Relaxed structures from a DFT study of V on Si's site at the Lomer edge dislocation in Si (Fd-3m)

They can include metastable forms and reference structures, such as a clean host or a free molecule. Learned potentials proposed many of the starting structures, and made any amorphous part.

The defect in the dipole's cell (Si559V, charge +1, net moment 2 μB), relaxed in r2SCAN:
560
Lattice="19.118 -19.3038 -1.9265 19.1181 19.3038 1.9234 0 0 15.3992" pbc="T T T"
Si 19.189 -17.246 -0.002
Si 21.207 -15.862 -0.002
Si 17.376 -15.839 -0.002
Si 15.895 -11.672 -0.003
Si 19.627 -11.732 -0.003
Si 23.466 -11.727 -0.003
Si 12.117 -11.562 -0.003
Si 25.447 -10.363 -0.003
Si 14.045 -10.294 -0.002
Si 17.786 -10.306 -0.003
Si 21.55 -10.336 -0.003
Si 8.273 -6.47 0
Si 12.114 -6.472 -0.001
Si 15.833 -6.298 -0.002
Si 19.554 -6.158 -0.003
Si 23.412 -6.145 -0.003
Si 27.361 -6.034 -0.003
Si 31.286 -6.045 -0.002
Si 10.196 -5.235 0
Si 6.491 -5.019 0
Si 13.901 -5.019 -0.001
Si 17.591 -4.8 -0.002
Si 21.425 -4.761 -0.003
Si 25.309 -4.724 -0.003
Si 33.342 -4.741 -0.002
Si 29.333 -4.585 -0.002
Si 9.009 -1.237 0
Si 11.394 -1.24 0
Si 5.41 -0.762 0
Si 15.005 -0.753 -0.001
Si 1.539 -0.706 0
Si 18.94 -0.654 -0.002
Si 26.731 -0.731 -0.002
Si 35.903 -0.667 -0.003
Si 31.964 -0.562 -0.003
Si 23.139 -0.258 -0.003
Si 23.167 -1.884 1.845
Si 18.846 -18.59 1.924
Si 17.574 -14.482 1.922
Si 21.39 -14.491 1.922
Si 19.526 -13.101 1.922
Si 23.391 -13.13 1.922
Si 15.822 -12.987 1.922
Si 10.187 -9.018 1.921
Si 14.049 -9.008 1.922
Si 17.792 -8.965 1.921
Si 21.556 -8.941 1.92
Si 25.45 -8.927 1.922
Si 29.314 -8.928 1.923
Si 8.261 -7.746 1.924
Si 12.123 -7.749 1.923
Si 15.896 -7.615 1.922
Si 23.475 -7.555 1.919
Si 19.64 -7.537 1.917
Si 27.381 -7.482 1.922
Si 10.198 -3.99 1.925
Si 6.587 -3.718 1.925
Si 13.812 -3.717 1.924
Si 17.414 -3.434 1.916
Si 21.298 -3.33 1.88
Si 25.196 -3.33 1.93
Si 33.473 -3.345 1.924
Si 29.357 -3.151 1.945
Si 8.51 -2.474 1.923
Si 11.889 -2.474 1.925
Si 4.988 -2.095 1.925
Si 15.415 -2.091 1.923
Si 19.234 -2.022 1.911
Si 27.144 -1.963 1.947
Si 35.573 -2.021 1.923
Si 31.578 -1.906 1.928
Si 7.933 1.899 1.924
Si 12.443 1.897 1.923
Si 3.931 2.026 1.925
Si 16.438 2.027 1.923
Si 20.276 2.073 1.915
Si 23.901 2.051 1.93
Si 34.504 2.1 1.921
Si 27.579 2.393 1.893
Si 30.976 2.479 1.926
Si 10.187 3.113 1.924
Si 6.037 3.347 1.924
Si 14.334 3.346 1.924
Si 18.269 3.451 1.927
Si 25.625 3.622 1.877
Si 32.904 3.725 1.921
Si 29.251 3.958 1.9
Si 8.254 7.487 1.924
Si 12.126 7.484 1.924
Si 16.03 7.574 1.926
Si 19.864 7.576 1.926
Si 23.606 7.621 1.923
Si 27.363 7.735 1.92
Si 10.192 8.928 1.924
Si 14.053 8.935 1.925
Si 17.944 8.966 1.925
Si 21.718 8.985 1.924
Si 25.45 9.011 1.923
Si 29.302 9.002 1.921
Si 23.681 12.997 1.924
Si 16.114 13.138 1.924
Si 19.978 13.111 1.924
Si 18.114 14.499 1.924
Si 21.928 14.491 1.924
Si 22.048 3.524 1.958
Si 19.196 -17.246 3.848
Si 21.212 -15.861 3.848
Si 17.387 -15.838 3.848
Si 15.894 -11.672 3.847
Si 19.627 -11.731 3.846
Si 23.466 -11.726 3.847
Si 12.114 -11.57 3.84
Si 25.446 -10.363 3.846
Si 14.041 -10.299 3.843
Si 17.785 -10.305 3.845
Si 21.55 -10.335 3.845
Si 8.274 -6.472 3.85
Si 15.833 -6.299 3.845
Si 23.403 -6.151 3.844
Si 19.56 -6.147 3.828
Si 27.36 -6.039 3.85
Si 10.195 -5.237 3.849
Si 6.492 -5.021 3.849
Si 13.899 -5.022 3.849
Si 17.591 -4.797 3.84
Si 21.433 -4.742 3.812
Si 25.3 -4.739 3.846
Si 33.341 -4.741 3.849
Si 9.002 -1.24 3.849
Si 11.384 -1.242 3.85
Si 5.409 -0.762 3.85
Si 14.976 -0.761 3.847
Si 1.538 -0.706 3.849
Si 18.852 -0.697 3.843
Si 22.729 -0.658 3.836
Si 35.902 -0.665 3.846
Si 26.672 -0.571 3.833
Si 31.963 -0.548 3.847
Si 7.543 0.548 3.849
Si 12.841 0.548 3.849
Si 3.601 0.672 3.85
Si 16.785 0.674 3.847
Si 20.663 0.728 3.839
Si 34.093 0.767 3.848
Si 30.497 1.237 3.849
Si 10.188 4.574 3.849
Si 6.164 4.745 3.849
Si 14.21 4.742 3.85
Si 25.577 4.962 3.82
Si 33.011 5.025 3.846
Si 29.287 5.208 3.83
Si 8.226 6.039 3.849
Si 12.149 6.037 3.849
Si 23.677 6.299 3.841
Si 27.362 6.433 3.826
Si 31.213 6.454 3.836
Si 21.722 10.322 3.848
Si 25.453 10.295 3.847
Si 19.878 11.744 3.849
Si 23.611 11.684 3.848
Si 22.12 15.847 3.849
Si 18.296 15.869 3.849
Si 20.31 17.254 3.848
Si 12.112 -6.477 3.85
Si 31.289 -6.051 3.856
Si 29.336 -4.599 3.861
Si 24.539 0.778 3.852
Si 28.114 1.224 3.852
Si 18.095 4.816 3.853
Si 21.886 4.854 3.879
Si 16.098 6.173 3.852
Si 19.945 6.223 3.862
Si 14.059 10.368 3.85
Si 17.952 10.353 3.851
Si 16.035 11.738 3.85
Si 12.135 11.815 3.851
Si 18.847 -18.589 5.773
Si 17.578 -14.48 5.772
Si 21.391 -14.49 5.772
Si 19.529 -13.098 5.772
Si 23.392 -13.129 5.772
Si 15.827 -12.984 5.774
Si 10.178 -9.036 5.773
Si 14.044 -9.014 5.771
Si 17.794 -8.96 5.765
Si 21.551 -8.943 5.77
Si 25.447 -8.928 5.772
Si 29.313 -8.929 5.774
Si 12.115 -7.761 5.773
Si 8.262 -7.749 5.774
Si 15.892 -7.618 5.77
Si 23.469 -7.558 5.769
Si 19.642 -7.528 5.759
Si 27.377 -7.484 5.773
Si 10.192 -3.991 5.774
Si 6.582 -3.719 5.774
Si 13.801 -3.721 5.773
Si 17.389 -3.448 5.77
Si 21.221 -3.417 5.766
Si 25.166 -3.343 5.77
Si 33.465 -3.342 5.772
Si 29.321 -3.119 5.772
Si 8.505 -2.475 5.774
Si 11.881 -2.476 5.775
Si 4.985 -2.095 5.775
Si 15.399 -2.094 5.773
Si 19.202 -2.039 5.77
Si 23.068 -2.007 5.769
Si 35.569 -2.018 5.772
Si 27.063 -1.902 5.771
Si 31.569 -1.897 5.773
Si 7.935 1.898 5.774
Si 12.444 1.897 5.774
Si 3.934 2.026 5.774
Si 16.445 2.024 5.773
Si 20.302 2.057 5.771
Si 24.1 2.098 5.78
Si 34.52 2.101 5.771
Si 27.62 2.468 5.772
Si 30.999 2.476 5.771
Si 10.188 3.113 5.774
Si 6.039 3.347 5.774
Si 14.339 3.344 5.774
Si 18.286 3.441 5.774
Si 22.112 3.465 5.776
Si 25.701 3.713 5.777
Si 32.922 3.723 5.771
Si 29.306 3.985 5.77
Si 8.254 7.486 5.774
Si 12.127 7.484 5.775
Si 16.031 7.573 5.776
Si 19.863 7.58 5.784
Si 23.614 7.617 5.769
Si 27.36 7.72 5.757
Si 10.192 8.927 5.774
Si 14.053 8.935 5.776
Si 17.943 8.969 5.779
Si 21.723 8.981 5.77
Si 25.455 9.008 5.771
Si 29.298 8.992 5.762
Si 23.682 12.996 5.773
Si 16.113 13.14 5.774
Si 19.979 13.11 5.775
Si 18.115 14.499 5.774
Si 21.929 14.49 5.774
Si 19.196 -17.246 7.698
Si 21.212 -15.861 7.697
Si 17.387 -15.838 7.697
Si 15.9 -11.665 7.698
Si 19.626 -11.73 7.698
Si 23.464 -11.725 7.697
Si 12.116 -11.568 7.706
Si 25.445 -10.363 7.697
Si 14.043 -10.296 7.703
Si 17.791 -10.294 7.698
Si 21.548 -10.334 7.697
Si 8.271 -6.473 7.699
Si 12.108 -6.479 7.696
Si 15.825 -6.305 7.696
Si 19.537 -6.176 7.696
Si 23.397 -6.159 7.697
Si 27.352 -6.035 7.697
Si 31.278 -6.039 7.697
Si 10.192 -5.237 7.699
Si 6.49 -5.021 7.699
Si 13.894 -5.025 7.697
Si 17.58 -4.805 7.697
Si 21.404 -4.787 7.697
Si 25.29 -4.737 7.697
Si 33.336 -4.738 7.698
Si 29.316 -4.576 7.697
Si 9.001 -1.241 7.699
Si 11.382 -1.243 7.7
Si 5.408 -0.762 7.699
Si 14.972 -0.762 7.698
Si 1.539 -0.706 7.699
Si 18.846 -0.703 7.698
Si 22.723 -0.662 7.697
Si 35.904 -0.665 7.696
Si 26.668 -0.553 7.697
Si 31.964 -0.546 7.697
Si 7.542 0.548 7.699
Si 12.838 0.548 7.699
Si 3.601 0.672 7.699
Si 16.782 0.672 7.699
Si 20.66 0.717 7.698
Si 24.535 0.763 7.698
Si 34.096 0.768 7.696
Si 28.124 1.236 7.697
Si 30.505 1.242 7.697
Si 10.189 4.574 7.699
Si 6.165 4.745 7.699
Si 14.213 4.741 7.699
Si 18.105 4.809 7.699
Si 21.919 4.82 7.698
Si 25.603 5.025 7.697
Si 33.018 5.026 7.697
Si 29.308 5.232 7.697
Si 8.227 6.039 7.699
Si 12.151 6.036 7.699
Si 16.105 6.169 7.699
Si 19.967 6.201 7.699
Si 23.677 6.31 7.698
Si 27.39 6.468 7.698
Si 31.23 6.469 7.697
Si 21.728 10.316 7.698
Si 25.456 10.291 7.698
Si 14.059 10.366 7.702
Si 17.948 10.36 7.699
Si 16.032 11.741 7.7
Si 19.881 11.74 7.699
Si 23.614 11.681 7.698
Si 12.136 11.811 7.704
Si 22.117 15.847 7.698
Si 18.292 15.87 7.698
Si 20.307 17.254 7.698
Si 18.846 -18.59 9.622
Si 17.574 -14.481 9.623
Si 21.389 -14.49 9.622
Si 19.526 -13.099 9.623
Si 23.39 -13.129 9.622
Si 15.824 -12.983 9.622
Si 10.187 -9.017 9.626
Si 14.05 -9.006 9.625
Si 17.796 -8.959 9.629
Si 21.552 -8.943 9.624
Si 25.448 -8.928 9.623
Si 29.313 -8.929 9.62
Si 8.261 -7.746 9.626
Si 12.123 -7.749 9.626
Si 15.897 -7.612 9.627
Si 23.47 -7.558 9.625
Si 19.644 -7.527 9.635
Si 27.378 -7.484 9.621
Si 10.192 -3.991 9.624
Si 6.582 -3.719 9.624
Si 13.801 -3.722 9.622
Si 17.389 -3.449 9.623
Si 21.221 -3.417 9.627
Si 25.167 -3.343 9.623
Si 33.465 -3.342 9.622
Si 29.321 -3.119 9.622
Si 8.505 -2.475 9.624
Si 11.881 -2.476 9.624
Si 4.985 -2.095 9.624
Si 15.399 -2.094 9.623
Si 19.202 -2.039 9.626
Si 23.067 -2.007 9.625
Si 35.569 -2.019 9.621
Si 27.063 -1.902 9.622
Si 31.568 -1.896 9.621
Si 7.935 1.898 9.624
Si 12.444 1.897 9.624
Si 3.934 2.026 9.624
Si 16.445 2.024 9.624
Si 20.302 2.057 9.624
Si 24.1 2.099 9.616
Si 34.52 2.101 9.621
Si 27.619 2.468 9.621
Si 30.999 2.476 9.623
Si 10.188 3.113 9.624
Si 6.039 3.347 9.624
Si 14.339 3.344 9.624
Si 18.286 3.441 9.624
Si 22.112 3.465 9.622
Si 25.701 3.713 9.618
Si 32.922 3.723 9.622
Si 29.306 3.985 9.623
Si 8.252 7.486 9.624
Si 12.127 7.482 9.624
Si 16.033 7.571 9.622
Si 19.864 7.58 9.614
Si 23.615 7.617 9.627
Si 27.361 7.721 9.637
Si 10.191 8.925 9.623
Si 14.056 8.93 9.623
Si 17.944 8.968 9.619
Si 21.724 8.981 9.626
Si 25.455 9.008 9.625
Si 29.299 8.994 9.633
Si 23.68 12.996 9.622
Si 16.11 13.141 9.624
Si 19.977 13.11 9.622
Si 18.112 14.499 9.623
Si 21.927 14.49 9.623
Si 19.188 -17.246 11.547
Si 21.207 -15.862 11.547
Si 17.376 -15.839 11.547
Si 15.895 -11.671 11.548
Si 19.626 -11.731 11.548
Si 23.465 -11.726 11.547
Si 12.117 -11.561 11.549
Si 25.446 -10.363 11.548
Si 14.045 -10.294 11.549
Si 17.786 -10.304 11.549
Si 21.55 -10.335 11.549
Si 8.273 -6.47 11.55
Si 23.404 -6.151 11.55
Si 31.289 -6.052 11.538
Si 27.36 -6.039 11.544
Si 25.301 -4.739 11.548
Si 33.342 -4.742 11.544
Si 29.336 -4.599 11.534
Si 9.002 -1.24 11.549
Si 11.384 -1.242 11.549
Si 5.409 -0.762 11.549
Si 14.976 -0.762 11.549
Si 1.538 -0.706 11.549
Si 35.902 -0.666 11.546
Si 31.962 -0.548 11.546
Si 7.543 0.548 11.549
Si 12.841 0.548 11.55
Si 3.601 0.672 11.549
Si 24.54 0.777 11.543
Si 34.093 0.767 11.544
Si 28.114 1.224 11.542
Si 30.496 1.236 11.545
Si 10.188 4.574 11.549
Si 6.164 4.745 11.549
Si 14.21 4.742 11.549
Si 18.095 4.815 11.545
Si 21.886 4.854 11.517
Si 33.013 5.027 11.546
Si 8.226 6.039 11.549
Si 12.149 6.036 11.549
Si 16.099 6.172 11.547
Si 19.945 6.222 11.537
Si 21.722 10.322 11.548
Si 25.453 10.295 11.548
Si 14.06 10.365 11.545
Si 17.952 10.353 11.547
Si 16.035 11.737 11.547
Si 19.877 11.744 11.548
Si 23.611 11.684 11.548
Si 12.136 11.811 11.543
Si 22.117 15.847 11.548
Si 18.293 15.87 11.548
Si 20.307 17.254 11.547
Si 12.115 -6.471 11.55
Si 15.835 -6.296 11.552
Si 19.561 -6.147 11.566
Si 10.195 -5.235 11.55
Si 6.491 -5.019 11.55
Si 13.902 -5.018 11.551
Si 17.592 -4.795 11.555
Si 21.434 -4.741 11.581
Si 18.852 -0.697 11.552
Si 22.728 -0.658 11.558
Si 26.673 -0.571 11.561
Si 16.784 0.674 11.55
Si 20.663 0.728 11.557
Si 25.577 4.963 11.574
Si 29.287 5.209 11.563
Si 23.677 6.3 11.555
Si 27.362 6.434 11.568
Si 31.213 6.455 11.557
Si 29.357 -3.151 13.449
Si 27.144 -1.962 13.448
Si 22.047 3.524 13.439
Si 18.845 -18.591 13.473
Si 17.572 -14.483 13.472
Si 21.389 -14.491 13.472
Si 19.525 -13.101 13.472
Si 23.39 -13.13 13.472
Si 15.821 -12.987 13.472
Si 10.186 -9.017 13.474
Si 14.049 -9.007 13.473
Si 17.792 -8.964 13.474
Si 21.556 -8.941 13.473
Si 25.45 -8.927 13.472
Si 29.314 -8.928 13.472
Si 8.26 -7.745 13.475
Si 12.122 -7.749 13.474
Si 15.896 -7.614 13.474
Si 23.475 -7.555 13.475
Si 19.64 -7.536 13.477
Si 27.381 -7.482 13.472
Si 10.198 -3.989 13.475
Si 6.587 -3.717 13.475
Si 13.813 -3.714 13.475
Si 17.415 -3.433 13.479
Si 21.298 -3.33 13.513
Si 25.196 -3.33 13.464
Si 33.474 -3.347 13.47
Si 8.51 -2.473 13.475
Si 11.889 -2.473 13.474
Si 4.987 -2.095 13.474
Si 15.416 -2.089 13.475
Si 19.235 -2.021 13.485
Si 35.573 -2.021 13.471
Si 23.167 -1.884 13.549
Si 31.579 -1.907 13.465
Si 7.933 1.899 13.474
Si 12.442 1.896 13.475
Si 3.931 2.026 13.474
Si 16.437 2.026 13.475
Si 20.275 2.072 13.481
Si 23.9 2.052 13.462
Si 34.504 2.1 13.471
Si 27.578 2.392 13.501
Si 30.976 2.48 13.467
Si 10.186 3.112 13.474
Si 6.037 3.347 13.473
Si 14.334 3.345 13.475
Si 18.269 3.45 13.472
Si 25.624 3.623 13.517
Si 32.905 3.726 13.47
Si 29.251 3.958 13.494
Si 8.253 7.487 13.473
Si 12.126 7.484 13.473
Si 16.03 7.573 13.472
Si 19.864 7.576 13.471
Si 23.606 7.621 13.473
Si 27.363 7.735 13.474
Si 10.191 8.927 13.473
Si 14.053 8.935 13.472
Si 17.944 8.966 13.473
Si 21.718 8.986 13.473
Si 25.45 9.011 13.474
Si 29.302 9.002 13.474
Si 23.681 12.998 13.473
Si 16.114 13.138 13.472
Si 19.978 13.111 13.473
Si 18.114 14.499 13.473
Si 21.928 14.491 13.473
Si 7.544 0.548 15.399
Si 12.855 0.549 15.399
Si 3.601 0.672 15.399
Si 16.823 0.682 15.399
Si 20.788 0.766 15.398
Si 34.091 0.763 15.396
Si 28.138 1.097 15.397
Si 30.531 1.245 15.396
V 25.195 1.337 15.397
Si 10.187 4.574 15.398
Si 6.164 4.745 15.398
Si 14.208 4.743 15.399
Si 18.092 4.816 15.399
Si 21.892 4.836 15.398
Si 25.58 4.997 15.397
Si 33.01 5.025 15.395
Si 29.292 5.229 15.396
Si 8.226 6.039 15.398
Si 12.148 6.037 15.398
Si 16.096 6.175 15.399
Si 19.95 6.214 15.398
Si 23.664 6.307 15.398
Si 27.369 6.456 15.397
Si 31.22 6.464 15.396
Si 21.722 10.322 15.398
Si 25.452 10.296 15.398
Si 14.059 10.367 15.398
Si 17.951 10.354 15.398
Si 16.035 11.738 15.398
Si 19.877 11.744 15.398
Si 23.61 11.685 15.398
Si 12.135 11.815 15.397
Si 22.119 15.847 15.398
Si 18.296 15.869 15.398
Si 20.31 17.254 15.398
